Relaxed crystal structures

Na6PS5I (F-43m), relaxed in r2SCAN+rVV10:
{"group": "F-43m", "cell": {"a": 11.347}, "sites": [["Na", "24f", 0.2298, 0, 0], ["P", "4c", 0.25, 0.25, 0.25], ["S", "4a", 0, 0, 0], ["S", "16e", 0.3542, 0.3542, 0.3542], ["I", "4d", 0.75, 0.75, 0.75]]}

Na2CuPS4 (I-42m), relaxed in r2SCAN+rVV10:
{"group": "I-42m", "cell": {"a": 7.059, "c": 6.041}, "sites": [["Na", "4c", 0, 0.5, 0], ["Cu", "2a", 0, 0, 0], ["P", "2b", 0, 0, 0.5], ["S", "8i", 0.1624, 0.1624, 0.2885]]}

Na4P2S7 (Fmm2), relaxed in r2SCAN+rVV10:
{"group": "Fmm2", "cell": {"a": 16.6, "b": 9.76, "c": 7.075}, "sites": [["Na", "8d", 0.1031, 0, 0.533], ["Na", "8b", 0.25, 0.25, 0.0722], ["P", "8d", 0.1081, 0, 0.0029], ["S", "4a", 0, 0, 0.176], ["S", "8d", 0.1946, 0, 0.2086], ["S", "16e", 0.111, 0.1729, 0.8478]]}

Na4P2S7 (Fmm2), relaxed in r2SCAN+rVV10:
{"group": "Fmm2", "cell": {"a": 10.173, "b": 16.701, "c": 6.791}, "sites": [["Na", "8b", 0.25, 0.25, 0], ["Na", "8d", 0.1821, 0, 0.0436], ["P", "8c", 0, 0.1112, 0.575], ["S", "4a", 0, 0, 0.4055], ["S", "8c", 0, 0.189, 0.3518], ["S", "16e", 0.1659, 0.1151, 0.7391]]}

Na5P3S10 (C2), relaxed in r2SCAN+rVV10:
{"group": "C2", "cell": {"a": 10.988, "b": 6.468, "c": 12.472, "beta": 108.43}, "sites": [["Na", "4c", 0.2726, 0.5397, 0.1759], ["Na", "4c", 0.9717, 0.581, 0.2261], ["Na", "2b", 0, 0.2786, 0.5], ["P", "2a", 0, -0.0327, 0], ["P", "4c", 0.1426, 0.0854, 0.3001], ["S", "4c", 0.0613, 0.2024, 0.1257], ["S", "4c", 0.1882, 0.3672, 0.3671], ["S", "4c", 0.2897, 0.8985, 0.3033], ["S", "4c", 1.005, 0.9456, 0.3468], ["S", "4c", 0.1441, 0.799, -0.0201]]}

Na3P2S6Cl (P1), relaxed in r2SCAN+rVV10:
{"group": "P1", "cell": {"a": 6.217, "b": 6.211, "c": 9.101, "alpha": 103.73, "beta": 102.08, "gamma": 115.51}, "sites": [["Na", "1a", 0.707, 0.342, 0.982], ["Na", "1a", 0.2958, 0.5897, 0.8231], ["Na", "1a", -0.3476, 0.1187, 0.4522], ["P", "1a", 0.8864, 0.909, 0.7379], ["P", "1a", 0.0613, 0.0586, 0.1613], ["S", "1a", 0.1718, 0.1915, -0.0221], ["S", "1a", 0.0849, 0.0635, 0.6079], ["S", "1a", 0.8189, 0.5607, 0.7357], ["S", "1a", 0.568, 0.934, 0.7026], ["S", "1a", 0.1488, 0.8002, 0.1944], ["S", "1a", 0.7092, -0.0153, 0.139], ["Cl", "1a", 0.3204, 0.4031, 0.3525]]}

Na3PSe4 (I-43m), relaxed in r2SCAN+rVV10:
{"group": "I-43m", "cell": {"a": 7.242}, "sites": [["Na", "6b", 0, 0.5, 0.5], ["P", "2a", 0, 0, 0], ["Se", "8c", 0.1773, 0.1773, 0.1773]]}

Na4P2S7 (C2), relaxed in r2SCAN+rVV10:
{"group": "C2", "cell": {"a": 10.971, "b": 6.754, "c": 9.443, "beta": 112.81}, "sites": [["Na", "4c", 0.2161, 0.5573, 0.5785], ["Na", "4c", 0.8456, 0.05, 0.1167], ["P", "4c", 0.0226, 0.5938, 0.2038], ["S", "2a", 0, -0.2395, 0], ["S", "4c", 0.0484, -0.1727, 0.3453], ["S", "4c", 0.1802, 0.4156, 0.2638], ["S", "4c", 0.8512, 0.4519, 0.1712]]}

Na4P2S7 (Cm), relaxed in r2SCAN+rVV10:
{"group": "Cm", "cell": {"a": 6.569, "b": 10.544, "c": 8.715, "beta": 108.46}, "sites": [["Na", "4b", 0.502, 0.1872, 0.012], ["Na", "4b", 0.3204, 0.1931, 0.5068], ["P", "2a", 0.9299, 0, 0.7344], ["P", "2a", 0.0098, 0, 0.1674], ["S", "2a", 0.7825, 0, -0.0782], ["S", "2a", 0.6644, 0, 0.5412], ["S", "4b", 0.1084, 0.1602, 0.7557], ["S", "2a", 0.3177, 0, 0.179], ["S", "4b", 0.9211, 0.162, 0.2522]]}
